Relaxed structures from a DFT study of Hf on Ge's site at the 30° Shockley partial in Ge (Fd-3m)

They can include metastable forms and reference structures, such as a clean host or a free molecule. Learned potentials proposed many of the starting structures, and made any amorphous part.

The defect in the perfect supercell (Ge575Hf, charge +2), relaxed in r2SCAN:
576
Lattice="20.8635 -19.6703 0 20.8635 19.6703 0 0 0 16.0607" pbc="T T T"
Ge 20.866 -17.211 0.003
Ge 23.184 -16.394 0.003
Ge 16.23 -13.929 0.003
Ge 23.18 -13.937 0.004
Ge 18.549 -13.112 0.003
Ge 25.499 -13.12 0.004
Ge 11.591 -10.653 0.001
Ge 18.545 -10.654 0.003
Ge 25.495 -10.663 0.008
Ge 13.91 -9.834 0.002
Ge 20.864 -9.836 0.004
Ge 27.812 -9.846 0.011
Ge 13.907 -7.375 0.001
Ge 20.86 -7.379 0.004
Ge 27.81 -7.391 0.02
Ge 9.271 -6.556 0
Ge 16.226 -6.557 0.002
Ge 23.177 -6.557 0.008
Ge 30.124 -6.575 0.021
Ge 9.27 -4.099 0
Ge 16.224 -4.098 0.001
Ge 23.179 -4.1 0.004
Ge 30.155 -4.114 0.011
Ge 37.109 -4.112 0.008
Ge 4.637 -3.278 -0.001
Ge 11.589 -3.28 0
Ge 18.542 -3.279 0.002
Ge 25.497 -3.277 0.008
Ge 32.464 -3.261 0.022
Ge 4.636 -0.821 0.001
Ge 11.588 -0.821 0.001
Ge 18.542 -0.82 0.001
Ge 25.497 -0.82 0.004
Ge 32.464 -0.809 0.02
Ge 39.416 -0.818 0.005
Ge 0.005 0.002 0.002
Ge 6.954 -0.003 0.001
Ge 13.906 -0.002 0
Ge 20.86 0 0.001
Ge 27.815 0 0.007
Ge 34.781 0.01 0.011
Ge 6.953 2.454 0.002
Ge 13.906 2.457 0
Ge 20.861 2.458 0
Ge 27.818 2.458 0.003
Ge 34.779 2.467 0.007
Ge 9.271 3.273 0.002
Ge 16.224 3.275 0
Ge 23.179 3.28 0
Ge 30.135 3.282 0.006
Ge 37.097 3.283 0.004
Ge 9.271 5.73 0.005
Ge 16.227 5.734 -0.001
Ge 23.18 5.737 -0.001
Ge 30.137 5.741 0.002
Ge 11.589 6.548 0.004
Ge 25.499 6.558 -0.001
Ge 32.456 6.559 0.003
Ge 11.608 9.004 0.009
Ge 25.499 9.016 -0.001
Ge 27.817 9.837 0
Ge 20.866 12.294 -0.001
Ge 27.816 12.294 0
Ge 23.184 13.116 -0.001
Ge 23.183 15.572 0
Ge 18.554 16.395 0.003
Ge 33.643 -6.579 1.917
Ge 19.708 -16.391 2.01
Ge 19.705 -13.933 2.011
Ge 26.658 -13.938 2.012
Ge 15.071 -13.111 2.01
Ge 22.023 -13.115 2.011
Ge 15.068 -10.653 2.01
Ge 22.02 -10.658 2.012
Ge 28.982 -10.662 2.015
Ge 10.432 -9.834 2.008
Ge 17.387 -9.835 2.01
Ge 24.338 -9.839 2.014
Ge 10.429 -7.376 2.008
Ge 17.384 -7.376 2.01
Ge 24.334 -7.382 2.015
Ge 31.315 -7.377 2.022
Ge 12.749 -6.557 2.008
Ge 19.702 -6.557 2.011
Ge 26.65 -6.558 2.018
Ge 5.793 -4.098 2.008
Ge 12.746 -4.098 2.008
Ge 19.701 -4.099 2.01
Ge 26.66 -4.101 2.013
Ge 33.618 -4.118 2.022
Ge 8.112 -3.279 2.008
Ge 15.065 -3.279 2.008
Ge 22.019 -3.278 2.01
Ge 28.979 -3.283 2.006
Ge 35.932 -3.281 2.002
Ge 1.162 -0.819 2.009
Ge 8.111 -0.822 2.009
Ge 15.064 -0.82 2.008
Ge 22.02 -0.821 2.01
Ge 28.979 -0.824 2.012
Ge 35.94 -0.823 2.014
Ge 3.479 0 2.009
Ge 10.43 -0.003 2.008
Ge 17.383 -0.002 2.008
Ge 24.337 0.001 2.01
Ge 31.293 0.007 2.018
Ge 38.254 0.003 2.009
Ge 3.478 2.457 2.01
Ge 10.429 2.455 2.009
Ge 17.384 2.458 2.007
Ge 24.339 2.459 2.009
Ge 31.298 2.465 2.014
Ge 38.254 2.461 2.011
Ge 5.795 3.275 2.01
Ge 12.748 3.272 2.009
Ge 19.702 3.279 2.006
Ge 26.657 3.28 2.008
Ge 33.616 3.283 2.012
Ge 12.749 5.731 2.01
Ge 19.703 5.737 2.004
Ge 26.659 5.738 2.008
Ge 33.615 5.742 2.011
Ge 8.112 6.551 2.01
Ge 15.059 6.567 1.993
Ge 22.021 6.558 2.005
Ge 28.977 6.558 2.009
Ge 15.056 9.036 1.982
Ge 22.021 9.015 2.004
Ge 28.977 9.017 2.008
Ge 10.433 9.835 2.004
Ge 17.376 9.842 1.992
Ge 24.339 9.836 2.005
Ge 17.364 12.298 1.984
Ge 24.34 12.294 2.007
Ge 19.692 13.118 1.994
Ge 26.659 13.115 2.007
Ge 19.711 15.574 2.009
Ge 22.028 16.395 2.008
Ge 20.866 -17.211 4.018
Ge 23.183 -16.393 4.017
Ge 16.229 -13.931 4.018
Ge 23.181 -13.936 4.018
Ge 18.548 -13.113 4.018
Ge 25.499 -13.118 4.018
Ge 11.591 -10.652 4.017
Ge 18.545 -10.655 4.018
Ge 25.499 -10.661 4.019
Ge 13.91 -9.834 4.017
Ge 20.863 -9.836 4.019
Ge 27.816 -9.841 4.017
Ge 13.907 -7.375 4.016
Ge 20.859 -7.379 4.019
Ge 27.818 -7.384 4.02
Ge 9.272 -6.557 4.015
Ge 16.226 -6.557 4.016
Ge 23.177 -6.558 4.02
Ge 30.134 -6.56 4.016
Ge 9.269 -4.099 4.016
Ge 16.224 -4.098 4.016
Ge 23.178 -4.1 4.018
Ge 30.139 -4.103 4.015
Ge 37.095 -4.096 4.011
Ge 4.637 -3.278 4.016
Ge 11.589 -3.28 4.016
Ge 18.543 -3.279 4.016
Ge 25.496 -3.278 4.016
Ge 32.455 -3.278 4.016
Ge 4.636 -0.82 4.016
Ge 11.588 -0.821 4.016
Ge 18.542 -0.821 4.016
Ge 25.498 -0.82 4.019
Ge 32.46 -0.82 4.019
Ge 39.414 -0.818 4.016
Ge 0.004 0.002 4.016
Ge 6.954 -0.002 4.016
Ge 13.906 -0.003 4.016
Ge 20.86 0 4.015
Ge 27.815 0.001 4.015
Ge 34.777 0.003 4.016
Ge 6.953 2.455 4.017
Ge 13.906 2.457 4.017
Ge 20.861 2.459 4.014
Ge 27.818 2.459 4.017
Ge 34.777 2.461 4.018
Ge 9.271 3.274 4.017
Ge 16.222 3.28 4.01
Ge 23.18 3.279 4.015
Ge 30.135 3.281 4.018
Ge 37.094 3.281 4.017
Ge 9.271 5.731 4.017
Ge 16.222 5.744 4.007
Ge 23.181 5.737 4.013
Ge 30.137 5.74 4.018
Ge 11.589 6.552 4.015
Ge 18.54 6.559 4.008
Ge 25.499 6.558 4.014
Ge 32.456 6.559 4.017
Ge 11.59 9.01 4.013
Ge 18.541 9.018 4.006
Ge 25.499 9.015 4.013
Ge 13.906 9.836 3.998
Ge 20.859 9.838 4.007
Ge 27.817 9.836 4.014
Ge 13.913 12.292 3.977
Ge 20.855 12.294 4.007
Ge 27.816 12.294 4.015
Ge 16.225 13.116 3.999
Ge 23.178 13.117 4.009
Ge 23.182 15.573 4.016
Ge 18.549 16.394 4.014
Ge 19.708 -16.391 6.025
Ge 19.705 -13.933 6.025
Ge 26.658 -13.938 6.025
Ge 15.071 -13.111 6.025
Ge 22.024 -13.115 6.026
Ge 15.068 -10.653 6.024
Ge 22.022 -10.658 6.026
Ge 28.976 -10.662 6.024
Ge 10.432 -9.834 6.023
Ge 17.387 -9.835 6.025
Ge 24.34 -9.839 6.025
Ge 10.43 -7.376 6.023
Ge 17.383 -7.376 6.024
Ge 24.338 -7.382 6.027
Ge 31.297 -7.386 6.021
Ge 12.749 -6.557 6.024
Ge 19.702 -6.557 6.025
Ge 26.656 -6.559 6.022
Ge 33.606 -6.552 5.983
Ge 5.794 -4.098 6.024
Ge 12.747 -4.098 6.023
Ge 19.701 -4.098 6.025
Ge 26.654 -4.102 6.025
Ge 33.623 -4.097 6.021
Ge 8.113 -3.279 6.024
Ge 15.066 -3.279 6.023
Ge 22.02 -3.278 6.024
Ge 28.968 -3.274 6.009
Ge 35.939 -3.276 6.02
Ge 1.161 -0.819 6.024
Ge 8.111 -0.821 6.024
Ge 15.065 -0.821 6.024
Ge 22.02 -0.82 6.024
Ge 28.977 -0.817 6.024
Ge 35.937 -0.817 6.023
Ge 3.479 0 6.024
Ge 10.43 -0.003 6.024
Ge 17.382 0 6.021
Ge 24.338 0.001 6.024
Ge 31.295 0.002 6.021
Ge 38.255 0.002 6.023
Ge 3.477 2.457 6.025
Ge 10.429 2.455 6.024
Ge 17.383 2.46 6.02
Ge 24.339 2.459 6.024
Ge 31.299 2.461 6.026
Ge 38.253 2.461 6.024
Ge 5.795 3.275 6.025
Ge 12.747 3.275 6.024
Ge 19.701 3.279 6.019
Ge 26.657 3.279 6.022
Ge 33.617 3.281 6.023
Ge 12.747 5.734 6.024
Ge 19.702 5.738 6.018
Ge 26.658 5.737 6.023
Ge 33.616 5.74 6.024
Ge 8.112 6.551 6.024
Ge 15.065 6.552 6.017
Ge 22.02 6.558 6.018
Ge 28.976 6.56 6.023
Ge 15.071 9.012 6.011
Ge 22.021 9.015 6.018
Ge 28.976 9.018 6.023
Ge 10.431 9.827 6.021
Ge 17.387 9.835 6.015
Ge 24.339 9.837 6.019
Ge 17.391 12.292 6.011
Ge 24.337 12.294 6.019
Ge 19.708 13.118 6.017
Ge 26.657 13.115 6.02
Ge 19.706 15.575 6.023
Ge 22.024 16.394 6.024
Ge 20.865 -17.211 8.032
Ge 23.184 -16.393 8.033
Ge 16.229 -13.93 8.032
Ge 23.181 -13.936 8.033
Ge 18.548 -13.113 8.033
Ge 25.5 -13.119 8.033
Ge 11.591 -10.653 8.031
Ge 18.545 -10.655 8.033
Ge 25.497 -10.661 8.033
Ge 13.91 -9.834 8.032
Ge 20.864 -9.836 8.033
Ge 27.817 -9.845 8.031
Ge 13.907 -7.375 8.031
Ge 20.859 -7.379 8.033
Ge 27.813 -7.388 8.032
Ge 9.271 -6.557 8.03
Ge 16.226 -6.556 8.032
Ge 23.178 -6.557 8.03
Ge 30.125 -6.545 8.012
Ge 9.27 -4.099 8.031
Ge 16.224 -4.098 8.032
Ge 23.178 -4.1 8.034
Ge 30.129 -4.093 8.017
Ge 37.096 -4.091 8.03
Ge 4.636 -3.277 8.031
Ge 11.589 -3.28 8.031
Ge 18.543 -3.278 8.031
Ge 25.496 -3.277 8.03
Ge 32.44 -3.271 8.013
Ge 4.637 -0.82 8.031
Ge 11.588 -0.822 8.031
Ge 18.541 -0.818 8.031
Ge 25.497 -0.819 8.034
Ge 32.463 -0.811 8.032
Ge 39.414 -0.817 8.031
Ge 0.005 0.001 8.032
Ge 6.954 -0.002 8.031
Ge 13.906 -0.002 8.031
Ge 20.86 0.001 8.03
Ge 27.815 0.001 8.029
Ge 34.781 0.005 8.03
Ge 6.953 2.456 8.032
Ge 13.906 2.457 8.032
Ge 20.861 2.459 8.029
Ge 27.818 2.46 8.033
Ge 34.777 2.464 8.031
Ge 9.271 3.274 8.032
Ge 16.224 3.275 8.027
Ge 23.179 3.28 8.029
Ge 30.134 3.283 8.028
Ge 37.096 3.281 8.032
Ge 9.271 5.731 8.032
Ge 16.228 5.733 8.027
Ge 23.18 5.738 8.029
Ge 30.137 5.742 8.032
Ge 11.589 6.55 8.034
Ge 18.544 6.555 8.025
Ge 25.498 6.558 8.029
Ge 32.456 6.559 8.031
Ge 11.586 9.009 8.031
Ge 18.549 9.012 8.025
Ge 25.498 9.016 8.029
Ge 13.911 9.806 8.028
Ge 20.866 9.836 8.024
Ge 27.816 9.837 8.029
Ge 13.956 12.261 7.951
Ge 20.868 12.293 8.026
Ge 27.815 12.294 8.029
Ge 16.255 13.122 8.027
Ge 23.184 13.116 8.027
Ge 23.182 15.573 8.031
Ge 18.552 16.395 8.033
Ge 19.708 -16.393 10.04
Ge 19.705 -13.934 10.04
Ge 26.658 -13.938 10.04
Ge 15.072 -13.111 10.04
Ge 22.024 -13.117 10.04
Ge 15.069 -10.652 10.04
Ge 22.02 -10.659 10.041
Ge 28.979 -10.663 10.038
Ge 10.432 -9.834 10.038
Ge 17.388 -9.835 10.04
Ge 24.34 -9.841 10.04
Ge 10.429 -7.376 10.038
Ge 17.384 -7.376 10.04
Ge 24.328 -7.384 10.042
Ge 31.283 -7.387 10.019
Ge 12.749 -6.557 10.039
Ge 19.703 -6.557 10.04
Ge 26.646 -6.553 10.024
Ge 33.675 -6.6 9.973
Ge 5.795 -4.098 10.038
Ge 12.747 -4.098 10.039
Ge 19.701 -4.098 10.04
Ge 26.65 -4.098 10.046
Ge 33.621 -4.084 10.019
Ge 8.113 -3.279 10.038
Ge 15.066 -3.279 10.039
Ge 22.02 -3.278 10.04
Ge 28.969 -3.274 10.015
Ge 1.162 -0.819 10.04
Ge 8.112 -0.821 10.039
Ge 15.065 -0.82 10.039
Ge 22.019 -0.82 10.039
Ge 28.973 -0.813 10.045
Ge 35.94 -0.819 10.036
Ge 3.48 0 10.039
Ge 10.43 -0.002 10.039
Ge 17.382 0 10.038
Ge 24.337 0.002 10.039
Ge 31.286 0.013 10.023
Ge 38.259 0 10.04
Ge 3.478 2.457 10.04
Ge 10.43 2.456 10.04
Ge 17.384 2.458 10.038
Ge 24.339 2.46 10.039
Ge 31.297 2.474 10.041
Ge 38.252 2.459 10.04
Ge 5.796 3.275 10.04
Ge 12.747 3.276 10.04
Ge 19.701 3.278 10.036
Ge 26.657 3.28 10.038
Ge 33.618 3.283 10.038
Ge 12.748 5.735 10.043
Ge 19.704 5.736 10.037
Ge 26.658 5.738 10.038
Ge 33.616 5.743 10.04
Ge 8.114 6.548 10.041
Ge 15.069 6.546 10.033
Ge 22.021 6.558 10.035
Ge 28.976 6.559 10.038
Ge 15.082 9.001 10.036
Ge 22.023 9.015 10.037
Ge 28.976 9.017 10.038
Ge 17.395 9.829 10.033
Ge 24.34 9.837 10.035
Ge 17.405 12.285 10.036
Ge 24.341 12.294 10.037
Ge 19.716 13.116 10.033
Ge 26.658 13.115 10.037
Ge 19.708 15.573 10.042
Ge 22.026 16.394 10.039
Ge 35.952 -3.28 10.051
Ge 10.439 9.818 10.052
Ge 20.865 -17.212 12.048
Ge 23.183 -16.395 12.047
Ge 16.23 -13.928 12.048
Ge 23.179 -13.938 12.048
Ge 18.549 -13.113 12.048
Ge 25.499 -13.123 12.049
Ge 11.591 -10.653 12.047
Ge 18.545 -10.654 12.048
Ge 13.91 -9.834 12.047
Ge 20.865 -9.836 12.049
Ge 13.907 -7.376 12.046
Ge 20.86 -7.379 12.049
Ge 9.272 -6.556 12.045
Ge 16.226 -6.557 12.047
Ge 9.271 -4.098 12.046
Ge 16.224 -4.098 12.047
Ge 23.177 -4.099 12.049
Ge 30.114 -4.084 12.044
Ge 4.638 -3.278 12.045
Ge 11.589 -3.279 12.046
Ge 18.543 -3.279 12.047
Ge 4.637 -0.821 12.046
Ge 11.588 -0.821 12.046
Ge 18.542 -0.82 12.046
Ge 25.495 -0.818 12.049
Ge 39.414 -0.821 12.05
Ge 0.004 0 12.047
Ge 6.955 -0.002 12.046
Ge 13.906 -0.002 12.046
Ge 20.86 0 12.046
Ge 6.954 2.456 12.047
Ge 13.907 2.457 12.047
Ge 20.861 2.459 12.046
Ge 27.817 2.461 12.048
Ge 34.778 2.473 12.049
Ge 9.272 3.274 12.047
Ge 16.224 3.277 12.045
Ge 23.179 3.28 12.045
Ge 30.134 3.282 12.05
Ge 37.099 3.283 12.048
Ge 9.274 5.732 12.05
Ge 16.227 5.735 12.047
Ge 23.181 5.737 12.045
Ge 30.136 5.741 12.047
Ge 11.59 6.558 12.05
Ge 18.544 6.556 12.043
Ge 25.499 6.558 12.044
Ge 32.456 6.559 12.047
Ge 18.548 9.013 12.049
Ge 25.499 9.016 12.045
Ge 13.93 9.818 12.04
Ge 20.864 9.836 12.042
Ge 27.817 9.837 12.045
Ge 20.867 12.294 12.046
Ge 27.817 12.294 12.045
Ge 16.251 13.099 12.04
Ge 23.183 13.115 12.043
Ge 23.185 15.572 12.046
Ge 18.547 16.39 12.05
Ge 25.489 -10.666 12.051
Ge 27.817 -9.87 12.052
Ge 27.733 -7.415 12.057
Ge 23.179 -6.557 12.05
Ge 30.054 -6.601 12.071
Ge 37.094 -4.11 12.067
Ge 25.495 -3.276 12.052
Ge 32.466 -3.183 12.069
Ge 32.461 -0.724 12.056
Ge 27.813 0.003 12.052
Ge 34.805 0.012 12.051
Ge 11.601 9.018 12.069
Ge 13.958 12.26 12.217
Hf 32.697 -5.904 12.46
Ge 17.382 9.838 14.048
Ge 19.711 -16.389 14.056
Ge 19.706 -13.932 14.056
Ge 26.654 -13.943 14.057
Ge 15.071 -13.112 14.056
Ge 22.025 -13.115 14.057
Ge 15.068 -10.653 14.055
Ge 22.02 -10.658 14.057
Ge 28.968 -10.674 14.069
Ge 10.432 -9.834 14.054
Ge 17.388 -9.835 14.056
Ge 24.34 -9.841 14.06
Ge 10.43 -7.376 14.053
Ge 17.384 -7.376 14.055
Ge 24.33 -7.383 14.06
Ge 12.749 -6.557 14.054
Ge 19.703 -6.557 14.056
Ge 26.646 -6.552 14.085
Ge 5.795 -4.098 14.053
Ge 12.747 -4.098 14.054
Ge 19.701 -4.099 14.056
Ge 26.656 -4.096 14.059
Ge 8.113 -3.279 14.053
Ge 15.066 -3.279 14.054
Ge 22.02 -3.278 14.056
Ge 28.978 -3.28 14.077
Ge 35.948 -3.257 14.072
Ge 1.162 -0.82 14.055
Ge 8.112 -0.822 14.054
Ge 15.065 -0.821 14.054
Ge 22.019 -0.82 14.055
Ge 28.972 -0.82 14.059
Ge 35.947 -0.804 14.069
Ge 3.479 -0.001 14.054
Ge 10.43 -0.003 14.054
Ge 17.383 -0.001 14.053
Ge 24.337 0.001 14.056
Ge 31.286 0.01 14.085
Ge 38.264 0.009 14.057
Ge 3.476 2.455 14.055
Ge 10.43 2.455 14.055
Ge 17.384 2.458 14.053
Ge 24.339 2.459 14.054
Ge 31.298 2.47 14.059
Ge 38.256 2.466 14.057
Ge 5.794 3.271 14.055
Ge 12.747 3.275 14.053
Ge 19.702 3.278 14.052
Ge 26.657 3.28 14.055
Ge 33.618 3.282 14.059
Ge 12.749 5.734 14.057
Ge 19.703 5.736 14.052
Ge 26.658 5.738 14.054
Ge 33.615 5.742 14.056
Ge 8.109 6.542 14.057
Ge 15.067 6.552 14.054
Ge 22.021 6.558 14.051
Ge 28.977 6.559 14.055
Ge 15.067 9.008 14.068
Ge 22.023 9.015 14.052
Ge 28.976 9.017 14.053
Ge 10.416 9.815 14.074
Ge 24.34 9.837 14.051
Ge 17.394 12.297 14.069
Ge 24.341 12.294 14.052
Ge 19.71 13.115 14.053
Ge 26.659 13.115 14.052
Ge 19.71 15.572 14.057
Ge 22.026 16.393 14.053
Ge 31.42 -7.414 14.182
Ge 33.689 -4.196 14.181
Ge 13.78 12.387 15.821
Ge 13.895 9.915 16.031
Ge 16.148 13.099 16.033
Ge 18.543 6.558 16.057
Ge 18.544 9.016 16.055
Ge 20.862 9.836 16.057
